Relaxed structures from a DFT study of interstitial H in amorphous In-Ga-Zn oxide (In:Ga:Zn = 10:1:1)

They can include metastable forms and reference structures, such as a clean host or a free molecule. Learned potentials proposed many of the starting structures, and made any amorphous part.

A periodic cell (Ga6HIn60O105Zn6, charge +1), relaxed in r2SCAN:
178
Lattice="13.2396 0 0 0 13.2396 0 0 0 13.2396" pbc="T T T"
O 9.741 10.312 0.033
O 4.985 7.836 0.39
In 6.228 9.701 0.443
Zn 9.1 12.169 0.403
O 1.012 3.418 0.512
In 8.442 3.572 0.482
In 0.823 7.916 0.537
O 9.385 1.686 0.569
In 2.149 11.415 0.627
O 7.063 11.732 0.649
O 11.423 12.585 0.666
O 6.003 1.032 0.863
O 8.032 5.822 0.922
O 3.454 2.756 1.032
In 6.026 6.021 1.023
O 2.486 6.689 1.102
O 1.589 0.336 1.157
In 11.107 5.552 1.246
In 9.438 8.533 1.303
O 3.926 12.242 1.342
O 6.448 3.755 1.392
O 2.307 9.4 1.422
In 3.201 4.774 1.641
O 0.251 11.052 1.556
O 12.026 1.76 1.73
O 7.5 8.759 1.762
In 12.96 13.084 2.07
O 9.669 4.011 2.23
In 3.812 8.111 2.329
O 5.101 9.978 2.315
In 7.072 13.237 2.334
In 0.144 3.282 2.369
O 9.103 12.666 2.428
In 3.044 1.319 2.457
O 10.666 9.736 2.534
In 9.915 1.822 2.572
O 10.197 6.914 2.626
O 13.208 7.917 2.568
O 4.76 5.926 2.714
O 12.293 4.913 3.012
Ga 4.357 11.568 3.048
Ga 6.417 3.032 3.106
In 1.079 9.706 3.134
O 1.833 4.691 3.204
O 7.795 1.802 3.277
In 8.732 5.526 3.364
Zn 6.567 9.024 3.434
O 1.321 2.045 3.615
O 4.798 2.309 3.552
In 9.451 10.988 3.595
In 11.451 8.217 3.747
In 0.863 6.445 3.929
O 2.848 10.714 3.943
O 5.874 12.426 3.908
O 3.384 13.172 3.866
O 7.623 7.118 4.106
O 2.229 8.058 4.075
O 0.137 12.721 4.095
O 4.946 8.174 4.219
O 6.971 4.395 4.299
O 10.86 1.547 4.354
H 12.751 11.136 4.384
O 7.83 10.053 4.516
In 5.675 6.225 4.687
O 12.864 10.185 4.662
In 4.955 0.904 5.072
In 1.887 3.6 5.055
O 12.285 6.794 5.078
In 12.823 1.235 5.166
O 9.588 4.821 5.22
In 11.645 4.753 5.201
O 10.449 11.766 5.226
In 2.035 12.297 5.227
O 10.347 8.794 5.446
In 3.491 9.225 5.396
O 13.035 3.273 5.55
In 9.794 0.446 5.715
O 1.413 5.52 5.83
In 8.368 8.111 5.828
In 8.018 3.632 6.037
O 4.396 5.112 5.99
In 6.996 11.272 6.042
O 7.838 13.113 5.957
O 3.134 2.473 6.205
O 5.147 10.323 6.293
O 6.209 2.242 6.407
In 11.358 10.381 6.423
O 6.486 7.151 6.499
O 3.8 13.129 6.463
O 0.94 0.286 6.611
O 2.421 10.711 6.654
O 11.572 0.626 6.929
O 9.115 2.102 6.938
Zn 11.564 7.432 6.863
In 2.929 6.205 6.995
O 3.688 8.055 7.163
O 7.708 9.644 7.224
In 4.717 3.459 7.254
O 11.567 5.461 7.435
O 12.617 9.031 7.444
O 9.59 7.423 7.608
In 5.673 8.758 7.691
In 7.351 0.881 7.785
In 2.539 1.064 7.82
Zn 1.199 9.899 7.845
In 4.192 11.567 7.797
O 7.804 4.669 7.904
Zn 6.495 6.072 8.08
O 6.319 12.258 8.104
Ga 12.904 13.172 8.091
O 10.502 10.689 8.382
In 10.613 1.936 8.519
In 9.664 5.494 8.506
In 13.131 4.803 8.61
O 0.109 11.414 8.678
O 12.644 2.822 8.763
O 1.888 5.574 8.771
In 8.951 9.093 8.828
O 3.563 2.586 8.857
O 5.072 4.912 8.858
O 7 7.802 9.106
O 8.944 0.53 9.223
O 3.573 12.954 9.228
O 0.991 0.674 9.275
O 4.894 10.084 9.253
O 6.519 1.999 9.38
O 2.039 9.272 9.452
In 12.121 9.665 9.535
O 11.687 0.395 9.57
O 9.866 3.583 9.557
O 12.902 7.736 9.928
In 10.192 12.158 10.022
In 6.379 11.343 10.074
In 4.633 1.203 10.24
In 6.555 3.932 10.205
In 3.168 4.231 10.174
In 1.685 7.374 10.208
O 8.354 10.741 10.201
Ga 13.187 1.914 10.359
O 10.332 8.785 10.442
O 10.009 6.036 10.526
O 12.471 5.123 10.616
In 0.675 12.208 10.661
O 4.172 7.585 10.865
O 1.484 3.009 10.997
Ga 10.821 4.207 11.031
In 6.155 7.571 10.956
In 3.424 9.747 10.981
In 8.019 1.1 11.073
O 12.004 11.199 11.079
O 6.257 13.151 11.123
O 4.755 3.243 11.179
O 6.965 5.666 11.248
O 11.796 2.651 11.539
O 2.279 5.676 11.461
In 11.641 7.273 11.514
Zn 9.035 9.611 11.668
O 2.147 11.292 11.8
O 0.225 0.663 11.878
O 9.556 13.11 11.862
O 7.409 2.879 11.953
O 5.189 10.608 11.979
O 2.175 8.249 12.133
O 3.818 0.886 12.18
In 0.55 4.607 12.163
In 8.706 6.32 12.177
O 7.598 8.374 12.183
Ga 3.495 6.867 12.599
O 10.09 4.548 12.736
O 12.57 8.855 12.717
In 11.245 1.139 12.849
In 1.927 1.694 12.755
In 5.259 12.651 12.979
In 5.248 2.739 13.149
O 4.438 5.213 13.149
O 10.276 7.264 13.147
O 12.777 6.113 13.235
In 11.855 10.672 13.229

A periodic cell (Ga6HIn60O105Zn6, charge +1), relaxed in HSE06:
178
Lattice="13.2396 0 0 0 13.2396 0 0 0 13.2396" pbc="T T T"
O 9.754 10.296 0.03
O 4.977 7.847 0.446
Zn 9.073 12.133 0.382
O 0.967 3.38 0.48
In 8.421 3.573 0.471
In 6.205 9.699 0.45
O 9.374 1.697 0.594
In 0.823 7.919 0.558
In 2.128 11.404 0.605
O 7.037 11.721 0.615
O 11.458 12.596 0.636
O 5.975 1.013 0.842
O 8 5.793 0.843
In 6.022 6.035 1.044
O 3.442 2.799 1.071
O 2.491 6.703 1.127
O 1.607 0.353 1.167
In 11.086 5.536 1.228
In 9.427 8.524 1.297
O 3.913 12.177 1.287
O 6.436 3.737 1.399
O 2.283 9.406 1.435
O 0.254 11.073 1.554
O 12.013 1.758 1.742
In 3.232 4.811 1.689
O 7.498 8.765 1.754
In 12.973 13.103 2.052
O 9.615 4.012 2.226
In 7.079 0 2.285
In 0.135 3.289 2.343
In 3.806 8.148 2.338
O 5.102 9.982 2.325
O 9.077 12.613 2.397
In 3.018 1.372 2.49
In 9.907 1.857 2.584
O 10.177 6.886 2.608
O 13.214 7.934 2.598
O 10.624 9.697 2.567
O 4.79 5.91 2.742
O 12.238 4.869 2.975
Ga 4.344 11.581 3.011
Ga 6.424 3.034 3.118
In 1.068 9.735 3.144
O 1.806 4.726 3.198
O 7.787 1.782 3.254
In 8.749 5.503 3.408
Zn 6.573 9.04 3.437
O 1.316 2.091 3.605
O 4.813 2.308 3.588
In 9.439 10.985 3.596
In 11.429 8.17 3.729
O 5.875 12.439 3.835
O 3.394 13.182 3.834
In 0.902 6.491 3.947
O 2.85 10.735 3.945
O 7.648 7.094 4.132
O 2.24 8.103 4.076
O 0.153 12.762 4.077
O 4.95 8.173 4.212
O 10.835 1.487 4.347
O 6.992 4.379 4.322
H 12.79 11.198 4.41
O 7.839 10.047 4.537
In 5.691 6.239 4.707
O 12.883 10.248 4.678
In 5.041 0.847 5.027
In 1.836 3.626 5.053
O 12.298 6.772 5.052
In 12.801 1.23 5.171
O 9.616 4.775 5.218
In 11.657 4.757 5.176
In 2.06 12.327 5.219
O 10.393 11.733 5.26
In 3.514 9.254 5.389
O 13.008 3.267 5.53
O 10.373 8.743 5.456
In 9.784 0.426 5.734
O 1.439 5.554 5.814
In 8.377 8.102 5.846
O 4.43 5.14 6.025
O 7.815 13.114 5.958
In 8.031 3.626 6.059
In 7.05 11.251 6.093
O 3.029 2.571 6.29
O 5.177 10.342 6.292
O 6.2 2.237 6.421
In 11.357 10.354 6.41
O 3.825 13.185 6.434
O 6.49 7.173 6.506
O 0.945 0.284 6.6
O 2.453 10.743 6.653
O 11.576 0.619 6.919
O 9.111 2.079 6.947
Zn 11.581 7.427 6.856
In 2.939 6.206 7.005
O 3.697 8.056 7.128
In 4.7 3.453 7.243
O 7.731 9.631 7.235
O 11.595 5.475 7.445
O 12.624 9.037 7.448
O 9.59 7.424 7.626
In 5.662 8.768 7.687
In 7.344 0.887 7.795
In 2.532 1.088 7.814
In 4.22 11.61 7.768
O 7.853 4.699 7.868
Zn 1.234 9.919 7.857
Zn 6.514 6.065 8.077
O 6.343 12.256 8.11
Ga 12.911 13.166 8.084
O 10.505 10.682 8.378
In 10.617 1.926 8.528
In 9.694 5.502 8.516
In 13.128 4.783 8.63
O 0.12 11.409 8.687
O 12.65 2.81 8.765
O 1.878 5.574 8.765
In 8.959 9.092 8.834
O 3.583 2.58 8.879
O 5.093 4.884 8.855
O 6.975 7.824 9.094
O 8.935 0.534 9.231
O 4.887 10.112 9.229
O 3.587 12.983 9.185
O 0.988 0.671 9.263
O 6.518 1.988 9.402
O 2.073 9.219 9.44
O 11.675 0.367 9.543
O 9.916 3.6 9.532
In 12.109 9.665 9.521
O 12.899 7.761 9.978
In 10.182 12.16 10.017
In 6.375 11.33 10.072
In 4.622 1.202 10.247
In 6.518 3.91 10.232
In 3.161 4.212 10.173
In 1.667 7.364 10.23
O 8.347 10.736 10.199
Ga 13.194 1.912 10.363
O 10.329 8.787 10.439
O 10.048 6.031 10.537
O 12.498 5.093 10.63
In 0.662 12.209 10.654
O 4.199 7.615 10.921
In 6.171 7.554 10.939
O 1.481 3.014 10.999
Ga 10.842 4.196 11.034
In 3.426 9.736 10.969
In 7.991 1.082 11.067
O 11.999 11.189 11.067
O 6.233 13.133 11.111
O 4.742 3.247 11.213
O 7.012 5.668 11.152
O 2.301 5.674 11.448
O 11.758 2.596 11.515
In 11.637 7.295 11.544
Zn 9.023 9.597 11.668
O 2.126 11.27 11.783
O 0.25 0.655 11.858
O 7.416 2.863 11.948
O 9.529 13.106 11.859
O 5.181 10.591 11.967
In 8.712 6.305 12.15
O 2.162 8.231 12.143
O 3.804 0.898 12.18
In 0.583 4.631 12.173
O 7.593 8.35 12.174
Ga 3.502 6.883 12.623
O 10.1 4.528 12.739
In 1.914 1.685 12.752
O 12.554 8.855 12.775
In 11.2 1.147 12.866
In 5.238 12.639 12.96
O 10.257 7.254 13.149
In 5.219 2.729 13.177
O 4.439 5.244 13.175
O 12.776 6.115 13.237
In 11.854 10.687 13.206

A periodic cell (Ga6In60O105Zn6), relaxed in r2SCAN:
177
Lattice="13.2396 0 0 0 13.2396 0 0 0 13.2396" pbc="T T T"
O 9.711 10.303 0.024
O 4.966 7.859 0.4
In 6.22 9.704 0.438
Zn 9.109 12.17 0.402
O 0.992 3.399 0.499
In 8.446 3.589 0.483
O 9.385 1.698 0.566
In 0.828 7.929 0.55
In 2.134 11.414 0.639
O 7.059 11.732 0.655
O 11.393 12.581 0.672
O 5.999 1.043 0.86
O 8.036 5.82 0.885
O 3.454 2.776 1.032
In 6.042 6.075 1.046
O 2.502 6.693 1.093
O 1.581 0.338 1.165
In 11.118 5.576 1.258
In 9.416 8.521 1.325
O 3.921 12.246 1.337
O 6.455 3.77 1.405
O 2.267 9.422 1.465
O 0.223 11.061 1.531
O 12.021 1.744 1.739
In 3.223 4.793 1.661
O 7.45 8.669 1.734
In 12.944 13.064 2.093
O 9.646 4.011 2.244
In 7.07 0.002 2.331
In 3.781 8.14 2.346
O 5.099 9.993 2.314
In 0.146 3.273 2.363
O 9.102 12.681 2.425
In 3.045 1.328 2.453
O 13.221 7.861 2.528
O 10.645 9.739 2.506
In 9.91 1.823 2.576
O 10.209 6.925 2.647
O 4.771 5.937 2.724
O 12.261 4.869 3
Ga 4.346 11.578 3.05
Ga 6.424 3.043 3.113
O 1.827 4.725 3.202
In 0.993 9.747 3.183
O 7.79 1.801 3.28
In 8.757 5.529 3.395
Zn 6.565 9.033 3.421
O 1.357 2.083 3.604
O 4.803 2.32 3.556
In 9.489 11.01 3.594
In 11.506 8.268 3.773
In 0.862 6.474 3.948
O 2.838 10.725 3.94
O 5.877 12.427 3.91
O 3.393 13.182 3.864
O 7.624 7.113 4.102
O 2.254 8.056 4.06
O 0.187 12.775 4.098
O 4.957 8.191 4.224
O 6.971 4.397 4.317
O 10.85 1.557 4.367
O 7.839 10.066 4.475
In 5.677 6.237 4.69
O 12.807 9.81 4.661
In 1.894 3.62 5.048
In 4.958 0.908 5.07
O 12.267 6.738 5.071
In 12.824 1.235 5.173
In 11.641 4.729 5.196
O 9.584 4.807 5.248
In 2.016 12.304 5.213
O 10.411 11.763 5.261
In 3.479 9.237 5.387
O 10.332 8.765 5.478
O 13.046 3.268 5.553
In 9.796 0.445 5.734
O 1.415 5.528 5.846
In 8.368 8.115 5.819
O 7.822 13.132 5.947
O 4.389 5.12 5.983
In 6.999 11.28 6.001
In 8.007 3.631 6.056
O 3.125 2.487 6.213
O 5.146 10.339 6.277
In 11.515 10.365 6.284
O 6.204 2.25 6.416
O 6.488 7.15 6.496
O 3.799 13.14 6.46
O 0.943 0.289 6.629
O 2.418 10.722 6.655
Zn 11.543 7.436 6.831
O 11.577 0.641 6.937
O 9.112 2.103 6.952
In 2.933 6.217 7.003
O 3.691 8.068 7.158
O 7.698 9.658 7.199
In 4.708 3.47 7.251
O 11.558 5.457 7.443
O 12.638 9.002 7.472
O 9.569 7.411 7.62
In 5.677 8.775 7.674
In 7.35 0.878 7.788
In 2.541 1.067 7.824
Zn 1.208 9.88 7.84
In 4.193 11.575 7.788
O 7.794 4.662 7.933
Zn 6.503 6.088 8.089
O 6.32 12.261 8.101
Ga 12.911 13.169 8.096
O 10.542 10.701 8.332
In 10.621 1.942 8.527
In 9.666 5.497 8.518
In 13.133 4.812 8.605
O 0.132 11.415 8.684
O 12.652 2.826 8.764
O 1.893 5.58 8.78
In 8.991 9.14 8.773
O 3.567 2.589 8.861
O 5.065 4.921 8.851
O 6.992 7.822 9.085
O 8.947 0.533 9.223
O 4.893 10.093 9.246
O 3.585 12.96 9.227
O 0.998 0.675 9.289
O 6.524 1.995 9.384
O 2.054 9.267 9.452
In 12.118 9.667 9.509
O 11.693 0.396 9.572
O 9.869 3.586 9.569
O 12.912 7.74 9.947
In 10.2 12.151 9.999
In 6.382 11.349 10.066
In 4.638 1.21 10.245
In 6.57 3.933 10.186
In 3.174 4.235 10.175
In 1.69 7.378 10.224
O 8.36 10.748 10.177
Ga 13.191 1.916 10.362
O 10.332 8.79 10.423
O 10.033 6.038 10.535
O 12.486 5.113 10.613
In 0.667 12.203 10.669
O 4.175 7.588 10.87
In 6.158 7.575 10.931
O 1.491 3.009 10.999
Ga 10.834 4.212 11.04
In 3.427 9.755 10.982
In 8.028 1.103 11.079
O 11.996 11.194 11.077
O 6.262 13.153 11.126
O 4.768 3.254 11.177
O 6.994 5.678 11.191
O 11.791 2.642 11.535
O 2.295 5.678 11.472
In 11.648 7.289 11.525
Zn 9.032 9.606 11.647
O 2.153 11.301 11.807
O 0.218 0.66 11.885
O 9.559 13.106 11.854
O 7.417 2.889 11.95
O 5.192 10.618 11.974
O 2.184 8.262 12.144
O 3.817 0.895 12.18
In 0.561 4.614 12.165
In 8.713 6.331 12.163
O 7.588 8.377 12.167
Ga 3.506 6.876 12.611
O 10.11 4.555 12.748
O 12.578 8.865 12.716
In 1.922 1.688 12.757
In 11.248 1.136 12.856
In 5.255 12.659 12.979
In 5.255 2.772 13.156
O 4.473 5.225 13.162
O 12.779 6.12 13.221
O 10.272 7.281 13.151
In 11.83 10.666 13.233

A periodic cell (Ga6In60O105Zn6), relaxed in HSE06:
177
Lattice="13.2396 0 0 0 13.2396 0 0 0 13.2396" pbc="T T T"
O 9.733 10.29 0.022
In 6.201 9.704 0.447
Zn 9.087 12.135 0.385
O 0.963 3.373 0.471
In 8.43 3.59 0.473
O 4.963 7.866 0.457
O 9.38 1.71 0.592
In 0.828 7.929 0.566
In 2.116 11.405 0.616
O 7.034 11.724 0.618
O 11.429 12.594 0.647
O 5.973 1.024 0.833
O 8.001 5.801 0.821
O 3.448 2.813 1.069
In 6.035 6.076 1.065
O 2.511 6.708 1.114
O 1.599 0.357 1.173
In 11.103 5.568 1.243
In 9.416 8.513 1.324
O 3.908 12.187 1.284
O 6.449 3.748 1.407
O 2.249 9.43 1.469
O 0.229 11.082 1.531
O 12.013 1.744 1.748
In 3.245 4.824 1.7
O 7.465 8.709 1.736
In 12.96 13.084 2.079
O 9.593 4.016 2.242
In 7.076 0.009 2.28
In 0.142 3.278 2.336
In 3.777 8.178 2.348
O 5.098 9.997 2.322
O 9.075 12.632 2.394
In 3.026 1.375 2.482
O 13.234 7.867 2.543
O 10.598 9.713 2.543
In 9.904 1.862 2.588
O 10.206 6.908 2.638
O 4.803 5.904 2.752
O 12.209 4.821 2.961
Ga 4.335 11.59 3.012
Ga 6.435 3.048 3.126
O 1.802 4.756 3.196
In 0.988 9.768 3.185
O 7.784 1.783 3.258
In 8.778 5.521 3.432
Zn 6.569 9.048 3.428
O 1.358 2.126 3.592
O 4.823 2.316 3.59
In 9.459 11.006 3.597
In 11.505 8.255 3.764
O 5.88 12.44 3.834
O 3.407 13.191 3.832
O 2.837 10.746 3.94
In 0.902 6.519 3.962
O 7.644 7.094 4.127
O 2.265 8.102 4.058
O 0.213 12.814 4.082
O 4.957 8.186 4.211
O 6.996 4.384 4.338
O 10.829 1.483 4.354
O 7.838 10.06 4.511
O 12.783 9.816 4.639
In 5.692 6.247 4.706
In 5.049 0.849 5.024
In 1.842 3.644 5.045
O 12.288 6.728 5.045
In 12.801 1.226 5.18
In 11.656 4.742 5.16
O 9.615 4.765 5.24
In 2.04 12.338 5.202
O 10.358 11.725 5.29
In 3.502 9.264 5.378
O 13.015 3.261 5.525
O 10.346 8.71 5.494
In 9.786 0.42 5.75
O 1.444 5.561 5.825
In 8.372 8.105 5.843
O 4.429 5.147 6.024
O 7.802 13.129 5.952
In 8.026 3.628 6.073
In 7.051 11.258 6.066
O 3.017 2.59 6.303
In 11.499 10.334 6.269
O 5.172 10.356 6.28
O 6.197 2.244 6.429
O 3.822 13.2 6.43
O 6.489 7.173 6.501
O 0.946 0.288 6.621
O 2.444 10.753 6.649
Zn 11.562 7.43 6.827
O 11.578 0.63 6.928
O 9.11 2.08 6.956
In 2.943 6.215 7.011
O 3.696 8.068 7.12
In 4.695 3.461 7.242
O 7.713 9.641 7.224
O 11.587 5.478 7.456
O 12.641 9.02 7.473
O 9.565 7.414 7.647
In 5.659 8.78 7.676
In 7.344 0.887 7.797
In 2.531 1.094 7.818
In 4.216 11.618 7.757
O 7.845 4.691 7.894
Zn 1.24 9.903 7.854
Zn 6.521 6.078 8.082
O 6.34 12.263 8.107
Ga 12.916 13.164 8.092
O 10.536 10.698 8.344
In 10.622 1.933 8.534
In 9.695 5.506 8.531
In 13.13 4.792 8.623
O 0.142 11.413 8.696
O 12.655 2.815 8.765
O 1.884 5.577 8.771
In 9 9.139 8.788
O 3.588 2.582 8.884
O 5.086 4.891 8.854
O 6.954 7.832 9.077
O 8.938 0.538 9.232
O 4.882 10.124 9.224
O 3.595 12.989 9.183
O 0.992 0.675 9.277
O 6.521 1.988 9.404
O 2.09 9.214 9.439
O 11.68 0.374 9.548
O 9.918 3.603 9.546
In 12.106 9.672 9.498
O 12.906 7.769 9.99
In 10.19 12.155 10
In 6.376 11.335 10.063
In 4.626 1.207 10.249
In 6.532 3.912 10.217
In 3.168 4.218 10.174
In 1.668 7.368 10.242
O 8.348 10.742 10.182
Ga 13.197 1.916 10.366
O 10.33 8.794 10.427
O 10.068 6.035 10.55
O 12.512 5.086 10.624
In 0.657 12.207 10.664
O 4.204 7.617 10.928
In 6.174 7.551 10.923
O 1.489 3.014 11.001
Ga 10.853 4.204 11.046
In 3.428 9.742 10.971
In 7.999 1.085 11.074
O 7.039 5.674 11.115
O 11.995 11.191 11.067
O 6.238 13.136 11.112
O 4.755 3.254 11.212
O 11.761 2.597 11.519
O 2.313 5.677 11.456
In 11.643 7.315 11.553
Zn 9.019 9.594 11.653
O 2.13 11.278 11.789
O 0.243 0.656 11.865
O 7.426 2.873 11.945
O 9.534 13.106 11.853
O 5.183 10.599 11.964
In 8.721 6.318 12.145
O 2.17 8.243 12.15
O 3.8 0.899 12.174
In 0.59 4.635 12.172
O 7.587 8.352 12.163
Ga 3.512 6.89 12.632
In 1.912 1.68 12.754
O 10.118 4.54 12.753
O 12.563 8.866 12.768
In 11.21 1.147 12.874
In 5.234 12.646 12.959
In 5.231 2.76 13.182
O 4.47 5.252 13.184
O 12.778 6.121 13.219
O 10.257 7.27 13.155
In 11.835 10.685 13.211

A periodic cell (Ga6HIn60O105Zn6, charge +1), relaxed in r2SCAN:
178
Lattice="13.2396 0 0 0 13.2396 0 0 0 13.2396" pbc="T T T"
O 9.697 10.33 0.031
In 11.821 10.679 0.02
O 4.967 7.856 0.422
In 6.218 9.713 0.443
Zn 9.101 12.196 0.415
O 0.936 3.392 0.487
In 8.469 3.609 0.49
In 0.83 7.915 0.548
O 9.348 1.695 0.579
In 2.127 11.393 0.619
O 7.034 11.813 0.657
O 11.407 12.602 0.669
O 3.435 2.807 0.939
O 8.051 5.845 0.923
O 5.665 1.035 1.075
In 6.055 6.084 1.056
O 2.502 6.668 1.113
O 1.674 0.355 1.157
In 11.136 5.59 1.279
In 9.436 8.537 1.33
O 3.933 12.186 1.347
O 6.486 3.766 1.397
O 2.277 9.412 1.46
O 0.245 11.107 1.559
O 11.996 1.758 1.706
In 3.244 4.77 1.689
O 7.479 8.741 1.741
In 13.017 13.154 2.009
In 3.603 1.085 2.079
O 9.688 4.033 2.247
In 3.789 8.12 2.349
O 5.106 9.981 2.325
In 0.142 3.263 2.366
O 9.086 12.677 2.438
In 7.051 13.233 2.378
O 13.221 7.875 2.541
O 10.669 9.765 2.497
In 9.915 1.827 2.579
O 4.783 5.925 2.734
O 10.233 6.951 2.663
Ga 6.456 3.062 3.117
O 12.313 4.908 3.055
Ga 4.354 11.534 3.091
O 1.829 4.613 3.198
In 1.026 9.719 3.176
O 7.802 1.802 3.256
In 8.775 5.557 3.396
Zn 6.573 9.02 3.432
O 4.814 2.371 3.503
In 9.489 11.004 3.607
O 3.313 0.034 3.804
O 0.96 2.002 3.811
In 11.521 8.314 3.784
In 0.855 6.424 3.908
O 5.814 12.458 3.936
O 2.842 10.744 3.966
O 7.625 7.14 4.094
O 2.236 8.052 4.061
O 0.064 12.641 4.098
O 4.945 8.187 4.227
O 6.998 4.413 4.315
H 12.842 11.77 4.273
O 10.842 1.601 4.385
O 7.824 10.092 4.483
O 12.785 10.056 4.604
In 5.689 6.242 4.696
In 4.8 1.028 5.076
In 1.803 3.557 5.073
O 12.292 6.812 5.098
O 10.484 11.811 5.214
In 2.065 12.332 5.231
In 12.767 1.356 5.262
In 11.644 4.797 5.252
O 9.584 4.853 5.261
O 10.32 8.83 5.45
In 3.468 9.221 5.403
In 9.785 0.458 5.729
O 1.458 5.527 5.785
In 8.367 8.142 5.821
O 13 3.377 5.881
O 4.433 5.138 6.016
In 6.959 11.3 5.998
O 7.839 13.12 5.951
In 8.018 3.659 6.066
O 3.161 2.46 6.157
O 5.125 10.338 6.282
In 11.46 10.39 6.339
O 6.188 2.261 6.403
O 3.76 13.12 6.45
O 6.5 7.171 6.491
O 0.914 0.288 6.596
O 2.405 10.717 6.66
Zn 11.552 7.459 6.87
O 11.553 0.636 6.956
O 9.099 2.115 6.952
In 2.932 6.213 6.988
O 3.694 8.062 7.168
O 7.684 9.682 7.206
In 4.712 3.482 7.259
O 11.539 5.509 7.476
O 12.629 9.031 7.466
O 9.571 7.445 7.609
In 5.678 8.781 7.68
In 7.332 0.889 7.764
In 2.517 1.061 7.824
In 4.175 11.567 7.798
O 7.784 4.678 7.946
Zn 1.203 9.881 7.857
Zn 6.477 6.094 8.069
O 6.292 12.281 8.094
Ga 12.887 13.165 8.109
O 10.523 10.713 8.342
In 10.588 1.945 8.547
In 13.125 4.753 8.55
In 9.649 5.529 8.534
O 0.123 11.415 8.695
O 3.543 2.595 8.829
O 12.607 2.797 8.79
O 1.873 5.563 8.754
In 8.968 9.146 8.787
O 5.059 4.931 8.864
O 6.996 7.819 9.088
O 8.931 0.53 9.21
O 3.574 12.972 9.217
O 0.981 0.673 9.279
O 4.893 10.098 9.256
O 6.523 2.003 9.383
O 2.068 9.242 9.446
In 12.105 9.683 9.524
O 11.674 0.39 9.585
O 9.831 3.596 9.588
O 12.902 7.772 9.963
In 10.185 12.156 10.017
In 3.151 4.24 10.15
In 6.382 11.363 10.051
In 4.622 1.218 10.241
In 6.567 3.944 10.173
In 1.67 7.363 10.221
O 8.352 10.76 10.188
Ga 13.17 1.907 10.374
O 10.318 8.805 10.43
O 10.033 6.059 10.544
O 12.49 5.112 10.583
In 0.659 12.202 10.68
O 4.187 7.587 10.892
In 6.169 7.556 10.934
In 8.017 1.123 11.046
O 1.481 3.007 10.985
Ga 10.836 4.227 11.031
In 3.432 9.732 10.981
O 4.745 3.252 11.14
O 11.986 11.201 11.092
O 6.258 13.166 11.126
O 7.001 5.659 11.224
O 11.775 2.648 11.539
O 2.295 5.673 11.467
In 11.642 7.308 11.532
Zn 9.023 9.614 11.66
O 2.157 11.284 11.794
O 0.216 0.659 11.89
O 9.538 13.13 11.856
O 7.349 2.859 11.999
O 5.194 10.618 11.987
O 2.18 8.242 12.148
O 3.803 0.864 12.175
In 0.545 4.615 12.15
In 8.72 6.34 12.182
O 7.585 8.375 12.178
Ga 3.507 6.861 12.616
In 1.909 1.719 12.749
O 10.109 4.567 12.745
O 12.573 8.88 12.747
In 11.208 1.147 12.844
In 5.25 12.647 12.946
In 5.275 2.864 13.118
O 4.498 5.218 13.17
O 12.779 6.125 13.223
O 10.28 7.289 13.163
